Relaxed point defects in SiC (P63mc)

Each is one defect in a periodic cell, named by the atoms that it adds and removes. Nearby atoms may have rearranged, and its site needn't be the most stable one. Unless it was free, the lattice is the bulk crystal's, which may come from another functional.

One C vacancy (C47Si48, charge -1, atomic moments summing to 0.5 μB), loosely relaxed in r2SCAN:
95
Lattice="0 0 10.0762 9.233 5.3307 0 0 10.6613 0" pbc="T T T"
Si 3.096 5.339 0
Si 6.201 5.322 0.028
Si 4.622 7.996 0.001
Si 7.72 7.976 0.009
Si 0.162 10.641 0.036
Si 6.163 10.651 0.002
Si 7.706 13.325 0.007
C 1.562 2.702 1.874
C 4.616 2.67 1.885
C 6.213 5.317 1.912
C 3.086 5.361 1.887
C 1.479 8.025 1.859
C 4.609 7.995 1.886
C 7.709 7.962 1.892
C 6.125 10.633 1.887
C 9.228 10.649 1.884
C 3.007 10.676 1.869
C 7.666 13.279 1.89
Si 1.183 9.92 2.34
Si 0.059 1.77 2.54
Si 3.071 1.779 2.5
Si 4.641 4.449 2.524
Si 1.544 4.46 2.511
Si 6.161 7.091 2.527
Si 3.045 7.152 2.507
Si 4.552 9.773 2.505
Si 7.691 9.754 2.522
Si 6.14 12.419 2.516
Si 9.212 12.433 2.505
Si 7.787 15.042 2.623
C 3.068 1.787 4.398
C 4.604 4.449 4.419
C 1.531 4.454 4.405
C 3.058 7.124 4.401
C 6.146 7.104 4.424
C 9.223 7.123 4.439
C 1.477 9.807 4.35
C 4.592 9.771 4.4
C 7.681 9.771 4.416
C 6.138 12.429 4.412
C 9.212 12.439 4.404
C 7.646 4.42 4.503
Si 1.537 2.678 5.03
Si 4.607 2.667 5.032
Si 3.068 5.347 5.028
Si 9.207 5.331 5.045
Si 1.512 8.032 4.992
Si 4.602 8 5.031
Si 7.685 7.996 5.047
Si 3.036 10.66 4.99
Si 6.134 10.655 5.03
Si 9.223 10.667 5.031
Si 6.138 5.327 5.069
Si 7.671 13.313 5.057
C 0.007 0.004 6.93
C 1.545 2.681 6.91
C 4.618 2.668 6.922
C 0 5.331 6.92
C 3.083 5.341 6.92
C 1.536 8.005 6.897
C 4.616 7.996 6.924
C 7.697 7.989 6.94
C 3.078 10.659 6.889
C 6.155 10.653 6.921
C 7.689 13.313 6.937
C 6.158 5.337 6.958
Si 1.557 0.9 7.525
Si 1.541 6.228 7.542
Si 0 8.884 7.545
Si 3.074 8.89 7.541
Si 4.616 11.546 7.543
Si 0.007 3.555 7.553
Si 3.084 3.562 7.551
Si 4.624 6.224 7.57
Si 7.72 6.208 7.589
Si 6.158 8.878 7.561
Si 7.695 11.543 7.562
Si 6.16 14.214 7.567
C 0.014 3.551 9.448
C 3.099 3.567 9.446
C 1.554 6.214 9.438
C 0.011 8.864 9.422
C 3.084 8.887 9.441
C 4.639 11.548 9.44
C 1.608 11.587 9.381
C 4.647 6.219 9.465
C 7.761 6.193 9.503
C 6.173 8.871 9.455
C 7.704 11.54 9.455
C 6.17 14.213 9.459
Si 1.562 2.672 10.062
Si 0.011 5.326 10.073
Si 1.535 7.993 10.063
Si 3.09 10.673 10.068
Si 4.629 13.326 10.075
